Relaxed surfaces of CuPd7S8 (Pm)

Miller indices refer to the conventional cell with roughly a = 6.5 Å, b = 6.6 Å, c = 6.5 Å, beta = 90.2°. A slab's termination, or an adsorbate's site, needn't be the most stable one. Unless it was free, the lattice is the bulk crystal's, which may come from another functional.

A (10-1) slab with S added as an adsorbate (8 Cu, 56 Pd and 65 S atoms), relaxed in r2SCAN with the first 66 atoms held:
129
Lattice="11.2734 0 0 -4.2005 21.4086 0 0 0 23.4463" pbc="T T F"
S 4.42 0.827 6.876
S 2.17 3.939 6.85
S 7.956 11.531 6.876
S 5.706 14.643 6.85
Pd -0.116 4.074 7.039
Pd 7.368 9.316 7.046
Pd 3.42 14.778 7.039
Pd -0.369 20.021 7.046
S 10.75 1.798 7.114
S 8.784 4.287 7.108
S 0.584 6.437 7.124
S 6.826 6.996 7.108
S -1.441 9.239 7.123
S 5.079 9.643 7.115
S 3.013 12.502 7.114
S 1.047 14.991 7.108
S 4.12 17.142 7.124
S -0.911 17.7 7.108
S 2.096 19.943 7.123
S -2.658 20.347 7.115
Pd 6.586 0.764 7.553
Pd 6.398 4.624 7.619
Pd 2.79 6.008 7.551
Pd 0.835 8.752 7.562
Pd -1.151 11.468 7.553
Pd -1.339 15.328 7.619
Pd 6.326 16.712 7.551
Pd 4.372 19.456 7.562
Cu 3.074 2.231 7.722
Cu 6.611 12.935 7.722
Pd 8.78 2.209 8.269
Pd 4.849 7.642 8.268
Pd 1.043 12.913 8.269
Pd -2.888 18.346 8.268
Pd 1.082 0.782 8.519
Pd 8.521 6.159 8.54
Pd 4.618 11.486 8.519
Pd 0.784 16.863 8.54
S 6.467 2.815 8.999
S 4.702 5.258 8.999
S 2.599 8.167 8.999
S 0.833 10.61 8.999
S -1.27 13.519 8.999
S -3.035 15.962 8.999
S 6.135 18.871 8.999
S 4.37 21.314 8.999
Pd 4.697 1.339 9.503
Pd 2.744 4.04 9.503
Pd 0.829 6.691 9.503
Pd -1.124 9.392 9.503
Pd 8.234 12.043 9.503
Pd 6.281 14.744 9.503
Pd 4.365 17.395 9.503
Pd 2.412 20.097 9.503
S 2.752 0.114 10.047
S 0.971 2.577 10.047
S 10.156 5.466 10.047
S 8.376 7.929 10.047
S 6.288 10.818 10.047
S 4.508 13.281 10.047
S 2.42 16.17 10.047
S 0.639 18.633 10.047
Cu 6.4 4.626 10.473
Cu 2.532 9.978 10.473
Cu -1.337 15.33 10.473
Cu 6.068 20.683 10.473
Pd 10.111 3.231 10.74
Pd 6.236 8.584 10.742
Pd 2.364 13.927 10.728
Pd -1.495 19.291 10.752
S 9.804 1.12 11.737
S 8.013 3.604 11.733
S 5.929 6.474 11.736
S 4.134 8.958 11.741
S 2.072 11.822 11.73
S 0.241 14.27 11.715
S -3.597 19.668 11.745
Pd 7.494 1.34 11.827
S 5.19 1.544 11.79
S 3.075 4.45 11.795
Pd 3.614 6.696 11.832
S 1.309 6.897 11.792
S -0.772 9.76 11.793
Pd -0.249 12.007 11.797
S 8.729 12.212 11.798
S 6.662 15.149 11.797
S -1.786 17.184 11.763
Pd 7.178 17.404 11.834
S 4.869 17.604 11.795
S 2.758 20.496 11.789
Pd 1.838 1.335 11.857
Pd 9.302 6.717 11.888
Pd 5.394 12.033 11.859
Pd 1.566 17.465 11.894
Pd 0.911 4.783 12.731
Pd 8.37 10.049 12.731
Pd 0.621 20.803 12.725
Pd 4.547 15.489 12.791
Pd 4.738 3.434 13.067
Pd 0.851 8.754 13.065
Pd 8.326 14.119 13.082
Pd 4.377 19.464 13.063
S 2.48 16.094 13.534
S 2.818 0.012 13.632
S 0.875 2.686 13.626
S 10.177 5.417 13.605
S 8.34 7.947 13.608
S 6.369 10.679 13.62
S 4.488 13.374 13.65
S 0.628 18.715 13.609
Pd 8.329 4.159 13.922
Pd 6.565 6.591 13.924
Pd 2.72 11.919 13.948
Pd 0.625 14.829 13.919
Pd -1.102 17.29 13.94
Pd 10.408 1.224 13.963
Pd 4.426 9.506 13.966
Pd -3.33 20.243 13.966
Cu 2.872 2.094 14.227
Cu 6.479 12.753 14.23
S 1.257 10.347 14.749
S 6.34 3.294 14.793
S 5.117 4.981 14.805
S 2.455 8.658 14.782
S -1.356 13.99 14.826
S -2.559 15.68 14.799
S 5.982 19.364 14.776
S 4.763 21.038 14.766
S 1.937 16.071 15.477

A (10-1) slab (8 Cu, 56 Pd and 64 S atoms), relaxed in r2SCAN with the first 66 atoms held:
128
Lattice="11.2734 0 0 -4.2005 21.4086 0 0 0 23.4463" pbc="T T F"
S 4.42 0.827 6.876
S 2.17 3.939 6.85
S 7.956 11.531 6.876
S 5.706 14.643 6.85
Pd -0.116 4.074 7.039
Pd 7.368 9.316 7.046
Pd 3.42 14.778 7.039
Pd -0.369 20.021 7.046
S 10.75 1.798 7.114
S 8.784 4.287 7.108
S 0.584 6.437 7.124
S 6.826 6.996 7.108
S -1.441 9.239 7.123
S 5.079 9.643 7.115
S 3.013 12.502 7.114
S 1.047 14.991 7.108
S 4.12 17.142 7.124
S -0.911 17.7 7.108
S 2.096 19.943 7.123
S -2.658 20.347 7.115
Pd 6.586 0.764 7.553
Pd 6.398 4.624 7.619
Pd 2.79 6.008 7.551
Pd 0.835 8.752 7.562
Pd -1.151 11.468 7.553
Pd -1.339 15.328 7.619
Pd 6.326 16.712 7.551
Pd 4.372 19.456 7.562
Cu 3.074 2.231 7.722
Cu 6.611 12.935 7.722
Pd 8.78 2.209 8.269
Pd 4.849 7.642 8.268
Pd 1.043 12.913 8.269
Pd -2.888 18.346 8.268
Pd 1.082 0.782 8.519
Pd 8.521 6.159 8.54
Pd 4.618 11.486 8.519
Pd 0.784 16.863 8.54
S 6.467 2.815 8.999
S 4.702 5.258 8.999
S 2.599 8.167 8.999
S 0.833 10.61 8.999
S -1.27 13.519 8.999
S -3.035 15.962 8.999
S 6.135 18.871 8.999
S 4.37 21.314 8.999
Pd 4.697 1.339 9.503
Pd 2.744 4.04 9.503
Pd 0.829 6.691 9.503
Pd -1.124 9.392 9.503
Pd 8.234 12.043 9.503
Pd 6.281 14.744 9.503
Pd 4.365 17.395 9.503
Pd 2.412 20.097 9.503
S 2.752 0.114 10.047
S 0.971 2.577 10.047
S 10.156 5.466 10.047
S 8.376 7.929 10.047
S 6.288 10.818 10.047
S 4.508 13.281 10.047
S 2.42 16.17 10.047
S 0.639 18.633 10.047
Cu 6.4 4.626 10.473
Cu 2.532 9.978 10.473
Cu -1.337 15.33 10.473
Cu 6.068 20.683 10.473
Pd 10.111 3.229 10.742
Pd 6.238 8.587 10.743
Pd 2.373 13.934 10.743
Pd -1.499 19.291 10.743
S 9.806 1.117 11.739
S 8.012 3.599 11.733
S 5.932 6.478 11.734
S 4.137 8.961 11.74
S 2.068 11.821 11.739
S 0.273 14.304 11.734
S -1.807 17.182 11.733
S -3.601 19.665 11.74
Pd 7.495 1.332 11.828
S 5.192 1.527 11.793
S 3.08 4.45 11.794
Pd 3.617 6.698 11.829
S 1.311 6.9 11.789
S -0.775 9.784 11.789
Pd -0.244 12.037 11.829
S 8.726 12.233 11.795
S 6.613 15.155 11.794
Pd 7.151 17.402 11.829
S 4.845 17.604 11.789
S 2.761 20.488 11.789
Pd 1.842 1.332 11.855
Pd 9.307 6.726 11.887
Pd 5.379 12.037 11.855
Pd 1.568 17.43 11.887
Pd 0.918 4.785 12.73
Pd 8.367 10.073 12.731
Pd 4.449 15.49 12.73
Pd 0.629 20.776 12.73
Pd 4.746 3.428 13.059
Pd 0.844 8.759 13.058
Pd 8.275 14.133 13.064
Pd 4.381 19.464 13.058
S 2.826 -0.002 13.625
S 0.886 2.685 13.626
S 10.183 5.422 13.601
S 8.345 7.965 13.602
S 6.362 10.702 13.625
S 4.419 13.389 13.623
S 2.441 16.128 13.603
S 0.604 18.669 13.602
Pd 8.333 4.166 13.918
Pd 6.577 6.598 13.918
Pd 0.59 14.875 13.918
Pd -1.168 17.306 13.918
Pd 10.425 1.214 13.961
Pd 4.421 9.521 13.961
Pd 2.687 11.918 13.961
Pd -3.315 20.224 13.962
Cu 2.877 2.079 14.227
Cu 6.41 12.783 14.228
S 6.346 3.296 14.787
S 5.128 4.985 14.789
S 2.456 8.647 14.768
S 1.242 10.326 14.768
S -1.397 14.007 14.791
S -2.617 15.694 14.79
S 5.993 19.351 14.767
S 4.78 21.031 14.767
